Relaxed structures from a DFT study of these cases:
- bis(ethylcyclopentadienyl)ruthenium adsorbed on a full inhibitor layer of (dimethylamino)dimethyl(3,3,3-trifluoropropyl)silane (bound by SiMe2(C2H4CF3)(NMe2) + H* → SiC5H10F3* + C2H7N; 0.7 per nm²) on methylated amorphous SiO2 (a model of SiOCH), with 2.8 Si-CH3 and 1.4 OH per nm²
- the reaction O-H* + Ru(EtCp)2 → O-Ru(EtCp)* + EtCpH (Ru(EtCp)2 = bis(ethylcyclopentadienyl)ruthenium) at a full inhibitor layer of (dimethylamino)dimethyl(3,3,3-trifluoropropyl)silane (bound by SiMe2(C2H4CF3)(NMe2) + H* → SiC5H10F3* + C2H7N; 0.7 per nm²) on methylated amorphous SiO2 (a model of SiOCH), with 2.8 Si-CH3 and 1.4 OH per nm²
- the reaction O-[C5H10F3Si]* + Ru(EtCp)2 → O-Ru(EtCp)* + [C5H10F3Si]EtCp (Ru(EtCp)2 = bis(ethylcyclopentadienyl)ruthenium) at a full inhibitor layer of (dimethylamino)dimethyl(3,3,3-trifluoropropyl)silane (bound by SiMe2(C2H4CF3)(NMe2) + H* → SiC5H10F3* + C2H7N; 0.7 per nm²) on methylated amorphous SiO2 (a model of SiOCH), with 2.8 Si-CH3 and 1.4 OH per nm²

They can include metastable forms and reference structures, such as a clean host or a free molecule. Learned potentials proposed many of the starting structures, and made any amorphous part.

A slab (C23F3H47O56RuSi30), relaxed in r2SCAN+rVV10 with the first 34 atoms held:
160
Lattice="12.0481 0 0 -0.1842 12.0409 0 0 0 30" pbc="T T F"
H 6.495 8.504 6
H 1.397 2.37 6.221
H 5.891 4.253 6.189
H 11.44 11.547 6.236
O 0.269 11.591 6.618
O 0.771 2.226 6.933
O 8.161 3.645 7.092
H 10.633 4.226 7.212
Si 6.606 3.958 7.436
Si 6.571 8.685 7.449
Si 0.771 0.764 7.654
O 7.192 10.182 7.744
H 2.94 4.14 7.884
Si 9.444 3.98 8.027
O 5.941 2.668 8.148
O 7.549 7.546 8.092
O 5.076 8.57 8.086
O 2.237 0.405 8.21
O 6.488 5.182 8.481
O 9.145 0.083 8.704
O 11.695 0.874 8.784
O 9.067 5.368 8.81
O 3.884 10.753 8.875
O 9.703 2.679 8.951
Si 7.654 6.183 8.968
Si 7.948 10.878 9.001
Si 3.326 0.06 9.346
Si 10.2 1.178 9.301
Si 4.285 9.267 9.312
O 8.806 9.659 9.647
O 2.968 8.441 9.835
O 6.863 11.426 10.101
O 5.329 9.28 10.562
O 2.308 11.819 10.685
Si 3.018 4.299 9.331
O 3.014 5.894 9.469
O 4.472 1.165 9.662
Si 5.367 2.514 9.67
O 4.387 3.747 9.989
O 1.807 3.599 10.153
O 7.303 6.467 10.514
Si 2.851 7.024 10.582
O 6.534 2.623 10.813
O 10.328 1.088 10.902
Si 9.202 9.482 11.212
O 1.411 6.789 11.293
O 11.724 3.27 11.533
O 10.68 10.028 11.483
O 4.138 7.033 11.583
Si 1.296 3.319 11.667
O 9.022 7.968 11.716
Si 7.094 11.47 11.715
Si 10.467 2.339 11.919
O 9.038 3.157 11.866
Si 7.68 7.089 11.949
Si 4.974 8.399 11.919
Si 7.577 2.41 12.04
Si 2.001 0.293 12.131
O 7.942 0.847 12.06
O 8.172 10.348 12.096
O 1.952 1.927 12.217
O 0.317 11.818 12.343
O 6.414 7.96 12.519
O 1.685 4.572 12.65
O 5.864 11.281 12.746
Si 1.16 6.123 12.758
Si 11.43 10.595 12.795
O 3.987 9.248 12.874
O 8.023 5.954 13.018
O 0.251 9.338 13.311
O 2.74 11.623 13.257
O 10.766 1.819 13.404
O 11.698 6.124 13.356
O 7.076 2.753 13.544
H 9.218 3.872 13.711
O 1.931 7.173 13.747
O 10.396 11.238 13.886
Si 3.353 10.282 13.951
Si 1.131 8.47 14.367
Si 5.962 11.26 14.412
Si 10.326 0.704 14.489
O 9.188 4.258 14.597
Si 8.509 5.746 14.56
H 7.044 9.11 14.734
H 8.264 10.375 14.694
O 8.782 1.006 14.835
Si 7.388 1.87 14.921
Si 11.303 6.46 14.939
O 2.251 9.517 14.874
O 4.519 10.742 14.944
O 6.239 0.73 14.953
O 9.71 6.78 14.973
C 7.265 10.132 15.048
F 4.032 2.738 15.244
H 6.226 5.407 15.349
H 1.548 2.167 15.397
O 0.06 7.83 15.399
H 6.784 7.054 15.643
H 11.403 4.134 15.715
C 7.079 6.004 15.676
O 11.247 0.907 15.776
H 2.474 0.746 15.87
H 0.885 4.993 16.003
C 11.844 5.079 16.032
H 7.262 10.167 16.141
C 2.124 1.725 16.214
H 3.977 6.134 16.187
C 3.352 2.573 16.395
H 5.26 8.508 16.4
C 7.292 2.78 16.51
H 6.414 3.421 16.565
H 8.184 3.37 16.704
H 7.294 5.759 16.715
F 3.053 3.815 16.845
C 3.685 6.967 16.808
H 0.909 10.54 16.834
C 4.366 8.216 16.929
H 11.239 10.171 16.975
H 11.555 5.269 17.069
Si 11.81 0.556 17.282
F 4.211 2.04 17.292
H 7.19 2.026 17.295
C -0.004 10.79 17.38
H 3.56 11.113 17.386
C 1.288 1.627 17.49
C 2.542 7.015 17.663
H 0.976 2.632 17.793
H 1.828 6.22 17.812
C 3.652 9.048 17.847
H 7.046 9 18.136
H 5.064 10.609 18.107
C 3.979 10.472 18.172
H 1.898 1.229 18.309
C 2.523 8.293 18.302
H 9.602 0.414 18.378
H 10.217 2.068 18.415
H 0.148 10.489 18.42
C 10.501 1.018 18.52
H 7.055 6.149 18.835
H 8.417 8.131 18.821
Ru 4.336 7.234 18.873
H 1.783 8.626 19.013
C 7.718 8.953 18.995
H 8.301 9.875 19.038
H 5.034 4.451 19.366
H 10.846 0.864 19.545
C 6.226 6.343 19.498
C 3.475 10.939 19.53
H 2.384 10.9 19.582
H 3.779 11.968 19.723
C 5.161 5.437 19.787
C 6.018 7.552 20.238
C 6.918 8.748 20.276
H 3.864 10.304 20.329
H 6.312 9.635 20.48
C 4.285 6.077 20.716
C 4.812 7.376 20.992
H 3.381 5.657 21.13
H 7.608 8.65 21.124
H 4.378 8.108 21.658

A slab (C23F3H47O56RuSi30), relaxed in r2SCAN+rVV10 with the first 34 atoms held:
160
Lattice="12.0481 0 0 -0.1842 12.0409 0 0 0 30" pbc="T T F"
H 6.495 8.504 6
H 1.397 2.37 6.221
H 5.891 4.253 6.189
H 11.44 11.547 6.236
O 0.269 11.591 6.618
O 0.771 2.226 6.933
O 8.161 3.645 7.092
H 10.633 4.226 7.212
Si 6.606 3.958 7.436
Si 6.571 8.685 7.449
Si 0.771 0.764 7.654
O 7.192 10.182 7.744
H 2.94 4.14 7.884
Si 9.444 3.98 8.027
O 5.941 2.668 8.148
O 7.549 7.546 8.092
O 5.076 8.57 8.086
O 2.237 0.405 8.21
O 6.488 5.182 8.481
O 9.145 0.083 8.704
O 11.695 0.874 8.784
O 9.067 5.368 8.81
O 3.884 10.753 8.875
O 9.703 2.679 8.951
Si 7.654 6.183 8.968
Si 7.948 10.878 9.001
Si 3.326 0.06 9.346
Si 10.2 1.178 9.301
Si 4.285 9.267 9.312
O 8.806 9.659 9.647
O 2.968 8.441 9.835
O 6.863 11.426 10.101
O 5.329 9.28 10.562
O 2.308 11.819 10.685
Si 3.021 4.299 9.331
O 3.022 5.894 9.467
O 4.472 1.163 9.662
Si 5.368 2.512 9.67
O 4.388 3.745 9.99
O 1.807 3.601 10.152
O 7.304 6.463 10.516
Si 2.852 7.023 10.579
O 6.535 2.618 10.814
O 10.329 1.089 10.902
Si 9.2 9.478 11.213
O 1.409 6.787 11.284
O 11.723 3.274 11.529
O 10.677 10.026 11.482
O 4.134 7.035 11.587
Si 1.295 3.321 11.664
O 9.019 7.964 11.718
Si 7.095 11.468 11.715
Si 10.466 2.342 11.916
O 9.036 3.159 11.864
Si 4.971 8.402 11.92
Si 7.579 2.406 12.04
Si 7.675 7.088 11.952
Si 1.998 0.295 12.129
O 7.948 0.843 12.059
O 8.169 10.344 12.097
O 1.949 1.929 12.216
O 0.315 11.818 12.338
O 6.41 7.963 12.519
O 1.685 4.574 12.648
Si 1.157 6.124 12.749
O 5.865 11.283 12.748
Si 11.429 10.596 12.792
O 3.986 9.255 12.874
O 8.005 5.959 13.033
O 11.694 6.128 13.343
O 0.25 9.339 13.309
O 2.735 11.627 13.258
O 10.767 1.825 13.4
O 7.079 2.744 13.544
H 9.211 3.88 13.712
O 1.929 7.175 13.736
O 10.397 11.241 13.884
Si 3.349 10.286 13.952
Si 1.13 8.47 14.363
Si 5.961 11.257 14.414
Si 10.337 0.708 14.487
O 9.172 4.256 14.601
Si 8.502 5.749 14.572
H 7.051 9.106 14.692
H 8.262 10.38 14.727
O 8.795 1.007 14.845
Si 7.397 1.866 14.923
Si 11.303 6.458 14.929
O 2.247 9.52 14.87
O 4.514 10.75 14.945
O 6.25 0.724 14.959
O 9.712 6.781 14.966
C 7.256 10.117 15.047
H 1.592 2.198 15.447
F 4.062 2.817 15.373
H 6.214 5.48 15.406
O 0.057 7.827 15.391
H 11.386 4.128 15.693
C 7.106 6.02 15.727
O 11.275 0.913 15.762
H 6.863 7.083 15.754
H 2.524 0.795 15.961
H 0.881 4.966 15.966
C 11.841 5.067 16.009
H 3.883 6.25 15.976
H 7.223 10.114 16.141
C 2.146 1.769 16.286
H 5.301 8.522 16.375
C 3.353 2.638 16.506
C 7.284 2.784 16.505
H 6.423 3.45 16.513
H 8.184 3.354 16.723
H 7.34 5.72 16.748
C 3.649 7.038 16.676
C 4.402 8.231 16.894
H 11.318 10.174 16.912
H 0.983 10.585 16.856
F 3.025 3.873 16.952
H 11.569 5.253 17.051
Si 11.815 0.561 17.277
H 7.129 2.043 17.293
F 4.197 2.115 17.424
C 0.041 10.805 17.365
C 1.264 1.663 17.531
C 2.517 7.077 17.545
H 3.922 11.098 17.496
H 1.756 6.319 17.633
H 0.921 2.663 17.815
C 3.739 9.024 17.884
H 9.593 0.346 18.326
C 2.573 8.296 18.288
C 4.144 10.399 18.313
H 1.851 1.282 18.374
H 10.148 2.02 18.371
H 5.231 10.428 18.438
H 0.153 10.486 18.404
C 10.467 0.982 18.487
H 5.751 4.546 18.513
Ru 4.333 7.088 18.739
H 7.234 6.772 18.953
H 1.853 8.615 19.025
C 5.531 5.334 19.216
C 6.309 6.511 19.446
H 2.383 10.975 19.44
H 10.793 0.843 19.52
C 3.46 10.877 19.587
H 3.844 11.851 19.894
C 4.401 5.38 20.089
H 3.623 4.635 20.151
H 6.692 9.148 20.314
H 3.619 10.17 20.404
C 5.666 7.293 20.459
C 4.486 6.583 20.854
C 6.209 8.537 21.083
H 5.385 9.133 21.483
H 3.786 6.906 21.61
H 8.054 7.654 21.815
C 7.209 8.226 22.2
H 7.594 9.143 22.65
H 6.737 7.633 22.985

A slab (C23F3H47O56RuSi30), relaxed in r2SCAN+rVV10 with the first 34 atoms held:
160
Lattice="12.0481 0 0 -0.1842 12.0409 0 0 0 30" pbc="T T F"
H 6.495 8.504 6
H 1.397 2.37 6.221
H 5.891 4.253 6.189
H 11.44 11.547 6.236
O 0.269 11.591 6.618
O 0.771 2.226 6.933
O 8.161 3.645 7.092
H 10.633 4.226 7.212
Si 6.606 3.958 7.436
Si 6.571 8.685 7.449
Si 0.771 0.764 7.654
O 7.192 10.182 7.744
H 2.94 4.14 7.884
Si 9.444 3.98 8.027
O 5.941 2.668 8.148
O 7.549 7.546 8.092
O 5.076 8.57 8.086
O 2.237 0.405 8.21
O 6.488 5.182 8.481
O 9.145 0.083 8.704
O 11.695 0.874 8.784
O 9.067 5.368 8.81
O 3.884 10.753 8.875
O 9.703 2.679 8.951
Si 7.654 6.183 8.968
Si 7.948 10.878 9.001
Si 3.326 0.06 9.346
Si 10.2 1.178 9.301
Si 4.285 9.267 9.312
O 8.806 9.659 9.647
O 2.968 8.441 9.835
O 6.863 11.426 10.101
O 5.329 9.28 10.562
O 2.308 11.819 10.685
Si 3.018 4.3 9.331
O 3.019 5.895 9.467
O 4.473 1.163 9.662
Si 5.367 2.514 9.67
O 4.385 3.745 9.99
O 1.804 3.602 10.152
O 7.305 6.464 10.516
Si 2.851 7.023 10.582
O 6.533 2.626 10.815
O 10.329 1.09 10.902
Si 9.202 9.48 11.213
O 1.41 6.787 11.292
O 11.725 3.274 11.536
O 10.682 10.023 11.482
O 4.134 7.035 11.587
Si 1.297 3.32 11.667
O 9.019 7.968 11.72
Si 7.096 11.472 11.714
Si 10.465 2.342 11.918
O 9.037 3.162 11.862
Si 4.971 8.402 11.919
Si 7.579 2.412 12.04
Si 7.675 7.091 11.952
Si 1.999 0.294 12.13
O 7.944 0.849 12.055
O 8.175 10.351 12.096
O 1.953 1.928 12.217
O 0.315 11.819 12.338
O 6.412 7.967 12.519
O 1.693 4.572 12.651
O 5.866 11.285 12.746
Si 1.165 6.121 12.759
Si 11.432 10.594 12.793
O 3.986 9.255 12.873
O 8.007 5.962 13.032
O 0.258 9.341 13.31
O 2.735 11.625 13.26
O 10.759 1.822 13.404
O 11.704 6.122 13.36
O 7.082 2.753 13.545
H 9.206 3.886 13.719
O 1.937 7.173 13.745
O 10.397 11.237 13.883
Si 3.352 10.286 13.953
Si 1.136 8.47 14.366
Si 5.96 11.264 14.411
Si 10.323 0.703 14.485
O 9.181 4.27 14.606
Si 8.508 5.761 14.571
H 7.024 9.111 14.749
H 8.259 10.36 14.679
O 8.777 0.996 14.833
Si 7.388 1.868 14.921
Si 11.306 6.464 14.941
O 2.255 9.517 14.877
O 4.52 10.743 14.946
O 6.231 0.735 14.951
O 9.715 6.795 14.965
C 7.261 10.134 15.047
H 6.222 5.485 15.403
O 0.066 7.831 15.398
H 1.561 2.201 15.54
F 4.031 2.815 15.531
H 11.396 4.139 15.738
C 7.11 6.03 15.726
O 11.246 0.91 15.772
H 6.863 7.093 15.758
H 2.476 0.782 16.032
H 0.873 5.004 16.039
C 11.831 5.089 16.047
H 7.271 10.182 16.139
H 3.941 6.095 16.291
C 2.096 1.748 16.378
H 5.18 8.497 16.418
C 7.292 2.778 16.509
H 6.428 3.44 16.546
C 3.3 2.606 16.646
H 8.194 3.35 16.713
H 7.349 5.724 16.743
H 0.891 10.549 16.772
C 3.644 6.938 16.896
H 11.237 10.124 16.936
C 4.304 8.201 16.973
F 2.962 3.83 17.12
H 11.528 5.295 17.077
Si 11.749 0.515 17.289
H 7.16 2.03 17.295
C -0.019 10.76 17.339
H 3.441 11.095 17.383
C 1.188 1.612 17.601
F 4.127 2.057 17.565
C 2.515 6.986 17.769
H 0.837 2.605 17.9
C 3.59 9.043 17.882
H 1.82 6.182 17.952
H 6.992 9.039 18.073
H 4.976 10.638 18.065
H 9.488 0.288 18.239
C 3.897 10.479 18.168
H 1.756 1.214 18.449
H 10.078 1.94 18.431
C 2.482 8.279 18.375
H 0.163 10.44 18.368
C 10.37 0.888 18.478
H 8.379 8.172 18.727
H 7.044 6.185 18.88
Ru 4.328 7.27 18.942
C 7.696 9.005 18.906
H 8.289 9.922 18.904
H 1.748 8.616 19.09
H 10.652 0.663 19.509
H 5.046 4.507 19.545
C 3.427 10.964 19.532
C 6.233 6.407 19.556
H 2.341 10.889 19.627
H 3.702 12.008 19.688
C 5.179 5.513 19.914
C 6.942 8.841 20.22
C 6.042 7.646 20.251
H 3.867 10.364 20.331
H 6.344 9.736 20.418
C 4.328 6.19 20.838
C 4.858 7.5 21.043
H 7.661 8.768 21.046
H 3.439 5.786 21.297
H 4.444 8.257 21.692

A slab (C9F3H29O56Si30), relaxed in r2SCAN+rVV10 with the first 34 atoms held:
127
Lattice="12.0481 0 0 -0.1842 12.0409 0 0 0 27.5" pbc="T T F"
H 6.495 8.504 6
H 1.397 2.37 6.221
H 5.891 4.253 6.189
H 11.44 11.547 6.235
O 0.269 11.591 6.618
O 0.771 2.226 6.933
O 8.161 3.645 7.092
H 10.633 4.226 7.212
Si 6.606 3.958 7.436
Si 6.571 8.685 7.449
Si 0.771 0.764 7.654
O 7.192 10.182 7.743
H 2.94 4.14 7.884
Si 9.444 3.98 8.027
O 5.941 2.668 8.148
O 7.549 7.546 8.092
O 5.076 8.57 8.086
O 2.237 0.405 8.21
O 6.488 5.182 8.481
O 9.145 0.083 8.704
O 11.695 0.874 8.784
O 9.067 5.368 8.81
O 3.884 10.753 8.875
O 9.703 2.679 8.951
Si 7.654 6.183 8.968
Si 7.948 10.878 9
Si 3.326 0.06 9.347
Si 10.2 1.178 9.301
Si 4.285 9.267 9.312
O 8.806 9.659 9.647
O 2.968 8.441 9.835
O 6.863 11.426 10.101
O 5.329 9.28 10.562
O 2.308 11.819 10.685
Si 3.018 4.302 9.33
O 3.009 5.896 9.474
O 4.472 1.165 9.663
Si 5.368 2.516 9.673
O 4.386 3.748 9.988
O 1.803 3.603 10.149
O 7.298 6.467 10.513
Si 2.847 7.026 10.587
O 6.529 2.627 10.824
O 10.327 1.087 10.902
Si 9.198 9.479 11.214
O 1.412 6.789 11.31
O 11.723 3.27 11.53
O 10.677 10.022 11.481
O 4.133 7.038 11.589
Si 1.294 3.321 11.66
O 9.015 7.965 11.718
Si 7.094 11.472 11.716
Si 10.467 2.338 11.92
O 9.041 3.159 11.866
Si 7.668 7.092 11.948
Si 4.97 8.404 11.919
Si 7.581 2.412 12.044
Si 1.999 0.297 12.126
O 7.945 0.848 12.054
O 8.171 10.349 12.098
O 1.952 1.929 12.208
O 0.311 11.832 12.323
O 6.409 7.971 12.518
O 1.682 4.566 12.653
Si 1.165 6.116 12.775
Si 11.441 10.598 12.78
O 5.867 11.29 12.753
O 3.985 9.258 12.871
O 7.982 5.955 13.024
O 0.297 9.352 13.268
O 2.727 11.623 13.26
O 10.775 1.816 13.404
O 11.705 6.122 13.381
O 7.101 2.748 13.556
H 9.224 3.911 13.728
O 1.937 7.168 13.762
O 10.425 11.229 13.892
Si 3.356 10.289 13.953
Si 1.139 8.481 14.347
F 3.968 2.85 14.423
Si 5.966 11.26 14.42
Si 10.349 0.696 14.492
O 9.196 4.306 14.609
Si 8.493 5.783 14.563
H 7.042 9.108 14.675
H 8.264 10.37 14.749
O 8.799 0.977 14.825
Si 7.416 1.856 14.926
H 1.475 2.231 14.891
Si 11.273 6.513 14.942
O 9.684 6.851 14.921
O 2.27 9.505 14.88
O 6.252 0.73 14.967
C 7.252 10.111 15.049
O 4.518 10.748 14.951
H 6.231 5.445 15.441
O 0.047 7.88 15.379
H 2.587 1.007 15.499
C 3.31 2.967 15.589
C 2.168 1.995 15.703
F 2.9 4.256 15.677
C 7.098 6.041 15.727
H 6.804 7.093 15.706
O 11.261 0.904 15.781
H 11.41 4.211 15.795
C 11.747 5.192 16.13
H 7.199 10.088 16.14
H 0.783 5.181 16.251
C 7.38 2.766 16.516
F 4.222 2.792 16.574
H 6.545 3.459 16.579
H 8.309 3.301 16.695
H 1.213 10.87 16.711
H 7.37 5.794 16.754
C 1.467 2.044 17.06
H 11.304 5.395 17.109
Si 0.034 0.84 17.203
H 1.099 3.057 17.25
H 7.244 2.018 17.302
H 11.703 10.425 17.4
C 0.47 11.151 17.46
H 2.184 1.819 17.856
H 10.516 2.361 18.356
H 0.938 11.047 18.442
C 10.929 1.371 18.561
H 10.093 0.674 18.661
H 11.442 1.415 19.525

A slab (C9F3H29O56Si30), relaxed in r2SCAN+rVV10 with the first 34 atoms held:
127
Lattice="12.0481 0 0 -0.1842 12.0409 0 0 0 27.5" pbc="T T F"
H 6.495 8.504 6
H 1.397 2.37 6.221
H 5.891 4.253 6.189
H 11.44 11.547 6.235
O 0.269 11.591 6.618
O 0.771 2.226 6.933
O 8.161 3.645 7.092
H 10.633 4.226 7.212
Si 6.606 3.958 7.436
Si 6.571 8.685 7.449
Si 0.771 0.764 7.654
O 7.192 10.182 7.743
H 2.94 4.14 7.884
Si 9.444 3.98 8.027
O 5.941 2.668 8.148
O 7.549 7.546 8.092
O 5.076 8.57 8.086
O 2.237 0.405 8.21
O 6.488 5.182 8.481
O 9.145 0.083 8.704
O 11.695 0.874 8.784
O 9.067 5.368 8.81
O 3.884 10.753 8.875
O 9.703 2.679 8.951
Si 7.654 6.183 8.968
Si 7.948 10.878 9
Si 3.326 0.06 9.347
Si 10.2 1.178 9.301
Si 4.285 9.267 9.312
O 8.806 9.659 9.647
O 2.968 8.441 9.835
O 6.863 11.426 10.101
O 5.329 9.28 10.562
O 2.308 11.819 10.685
Si 3.018 4.3 9.331
O 3.01 5.894 9.47
O 4.471 1.165 9.663
Si 5.368 2.515 9.671
O 4.387 3.748 9.989
O 1.807 3.6 10.154
O 7.302 6.464 10.515
Si 2.848 7.024 10.582
O 6.534 2.625 10.815
O 10.328 1.088 10.902
Si 9.199 9.48 11.213
O 1.41 6.788 11.299
O 11.726 3.267 11.535
O 10.678 10.024 11.483
O 4.135 7.034 11.584
Si 1.297 3.318 11.665
O 9.018 7.966 11.718
Si 7.093 11.47 11.715
Si 10.467 2.337 11.922
O 9.04 3.158 11.868
Si 4.971 8.401 11.917
Si 7.58 2.41 12.041
Si 7.673 7.091 11.95
Si 2.001 0.295 12.128
O 7.943 0.846 12.054
O 8.172 10.349 12.098
O 1.956 1.928 12.216
O 0.313 11.829 12.329
O 6.409 7.967 12.516
O 1.681 4.569 12.654
O 5.864 11.283 12.749
Si 1.16 6.118 12.763
Si 11.438 10.599 12.785
O 3.983 9.253 12.868
O 7.997 5.962 13.032
O 0.284 9.351 13.283
O 2.729 11.619 13.263
O 10.771 1.815 13.406
O 11.7 6.127 13.366
O 7.086 2.747 13.548
H 9.206 3.9 13.727
O 1.934 7.168 13.75
O 10.417 11.232 13.893
Si 3.356 10.282 13.952
Si 1.137 8.476 14.35
Si 5.964 11.254 14.416
Si 10.334 0.698 14.491
O 9.182 4.289 14.611
Si 8.497 5.775 14.572
F 3.998 2.773 14.729
H 7.036 9.102 14.676
H 8.262 10.361 14.725
O 8.784 0.984 14.821
Si 7.399 1.857 14.919
Si 11.291 6.49 14.94
O 2.268 9.5 14.88
O 6.245 0.723 14.96
O 9.701 6.821 14.951
C 7.253 10.107 15.04
O 4.52 10.736 14.95
H 1.487 2.272 15.085
H 6.223 5.466 15.429
O 0.057 7.86 15.386
H 2.468 0.9 15.595
C 7.097 6.048 15.727
H 6.819 7.104 15.707
O 11.23 0.909 15.791
H 11.397 4.181 15.772
C 2.129 1.898 15.888
C 3.357 2.764 15.911
H 0.847 5.079 16.107
C 11.805 5.143 16.082
H 7.213 10.092 16.132
F 3.075 4.055 16.208
C 7.339 2.772 16.506
H 6.502 3.465 16.551
H 8.264 3.31 16.699
H 1.094 10.757 16.714
F 4.245 2.348 16.841
H 7.354 5.794 16.756
H 11.464 5.355 17.099
Si 11.971 0.72 17.245
C 1.392 1.885 17.227
H 11.515 10.302 17.213
H 7.186 2.028 17.292
C 0.288 10.995 17.413
H 1.051 2.897 17.466
H 2.081 1.591 18.027
H 10.42 2.232 18.424
H 0.659 10.792 18.421
H 9.903 0.553 18.596
C 10.775 1.211 18.582
H 11.241 1.167 19.569

A slab (C23F3H47O56RuSi30), relaxed in r2SCAN+rVV10 with the first 34 atoms held:
160
Lattice="12.0481 0 0 -0.1842 12.0409 0 0 0 30" pbc="T T F"
H 6.495 8.504 6
H 1.397 2.37 6.221
H 5.891 4.253 6.189
H 11.44 11.547 6.235
O 0.269 11.591 6.618
O 0.771 2.226 6.933
O 8.161 3.645 7.092
H 10.633 4.226 7.212
Si 6.606 3.958 7.436
Si 6.571 8.685 7.449
Si 0.771 0.764 7.654
O 7.192 10.182 7.744
H 2.94 4.14 7.884
Si 9.444 3.98 8.027
O 5.941 2.668 8.148
O 7.549 7.546 8.092
O 5.076 8.57 8.086
O 2.237 0.405 8.21
O 6.488 5.182 8.481
O 9.145 0.083 8.704
O 11.695 0.874 8.784
O 9.067 5.368 8.81
O 3.884 10.753 8.875
O 9.703 2.679 8.951
Si 7.654 6.183 8.968
Si 7.948 10.878 9.001
Si 3.326 0.06 9.346
Si 10.2 1.178 9.301
Si 4.285 9.267 9.312
O 8.806 9.659 9.647
O 2.968 8.441 9.835
O 6.863 11.426 10.101
O 5.329 9.28 10.562
O 2.308 11.819 10.685
Si 3.033 4.289 9.318
O 3.064 5.886 9.441
O 4.472 1.16 9.662
Si 5.366 2.51 9.66
O 4.389 3.738 9.996
O 1.817 3.563 10.108
Si 2.866 7.012 10.548
O 7.335 6.372 10.56
O 6.552 2.634 10.76
O 10.359 1.102 10.903
O 1.401 6.751 11.197
Si 9.17 9.465 11.214
O 11.758 3.294 11.523
O 10.65 9.992 11.517
Si 1.325 3.297 11.629
O 4.121 7.04 11.588
O 9.066 3.203 11.705
O 8.997 7.939 11.654
Si 7.092 11.501 11.722
Si 10.47 2.394 11.885
Si 4.98 8.396 11.919
O 7.938 0.888 12.039
Si 7.631 2.473 11.953
Si 7.695 7.031 12.002
Si 1.956 0.269 12.116
O 8.146 10.35 12.099
O 1.936 1.899 12.208
O 0.278 11.783 12.328
O 6.409 7.935 12.506
O 1.798 4.552 12.574
Si 1.199 6.075 12.656
Si 11.372 10.593 12.824
O 5.867 11.331 12.777
O 4.023 9.26 12.902
O 11.75 5.984 13.262
O 8.06 6.086 13.256
O 2.659 11.576 13.251
O 10.721 1.894 13.393
O 7.151 2.906 13.434
O 0.143 9.335 13.434
O 1.93 7.171 13.626
Si 3.302 10.264 13.95
O 10.34 11.296 13.875
H 10.058 8.305 13.973
H 8.445 8.978 14.055
H 5.492 6.173 14.279
Si 1.079 8.375 14.348
Si 10.254 0.767 14.446
Si 5.843 11.461 14.436
C 9.146 8.332 14.568
O 6.091 0.989 14.825
O 8.694 1.038 14.756
Si 7.362 2.006 14.793
Si 8.55 6.595 14.79
Si 11.528 6.05 14.908
O 2.224 9.426 14.855
O 4.415 10.858 14.949
H 8.114 10.665 15.03
C 4.869 6.308 15.15
O 9.966 5.811 15.179
O 0.096 7.551 15.362
H 4.835 8.535 15.4
C 7.101 10.539 15.391
H 0.068 3.747 15.465
H 9.39 8.779 15.532
H 6.876 9.475 15.467
H 1.506 4.787 15.551
H 4.397 4.197 15.717
O 11.144 0.964 15.773
C 0.437 4.73 15.77
C 4.565 7.559 15.762
C 4.34 5.253 15.934
O 7.509 6.318 15.927
H 1.944 1.806 16.205
C 7.455 3.039 16.284
H 8.361 3.649 16.286
H 6.616 3.728 16.37
H 7.046 10.963 16.397
H 10.897 9.994 16.535
H 0.554 10.425 16.496
H 2.365 0.201 16.791
H 0.311 4.818 16.853
C 3.802 7.289 16.944
F 4.372 1.834 17.027
C 2.089 1.211 17.11
C 3.694 5.862 17.055
C 11.677 10.546 17.065
H 7.463 2.384 17.159
Ru 5.802 6.4 17.155
H 2.429 8.859 17.176
Si 11.429 0.303 17.255
H 8.137 9.055 17.505
H 9.055 0.055 17.809
C 3.291 1.763 17.824
H 3.174 5.333 17.837
H 8.767 6.272 17.8
C 3.123 8.303 17.812
C 0.836 1.224 17.987
H 11.822 10.065 18.036
H 5.834 9.933 18.094
H 0.544 2.259 18.192
H 3.848 9.045 18.158
C 9.908 0.53 18.301
F 3.074 3.016 18.298
H 9.67 1.588 18.428
H 7.26 4.185 18.525
C 7.703 8.915 18.501
C 7.047 5.236 18.634
H 1.551 7.059 18.63
C 7.182 7.521 18.62
C 8.099 6.316 18.66
H 7.103 10.993 18.704
C 6.672 9.995 18.792
F 3.64 1.01 18.891
H 1.061 0.768 18.959
C 2.354 7.708 18.985
C 5.855 5.728 19.2
C 5.939 7.159 19.181
H 8.546 9.016 19.201
H 10.016 0.081 19.291
H 5.175 7.839 19.525
H 5.024 5.144 19.567
H 8.708 6.3 19.581
H 2.996 7.116 19.641
H 1.902 8.498 19.586
H 6.276 9.902 19.806
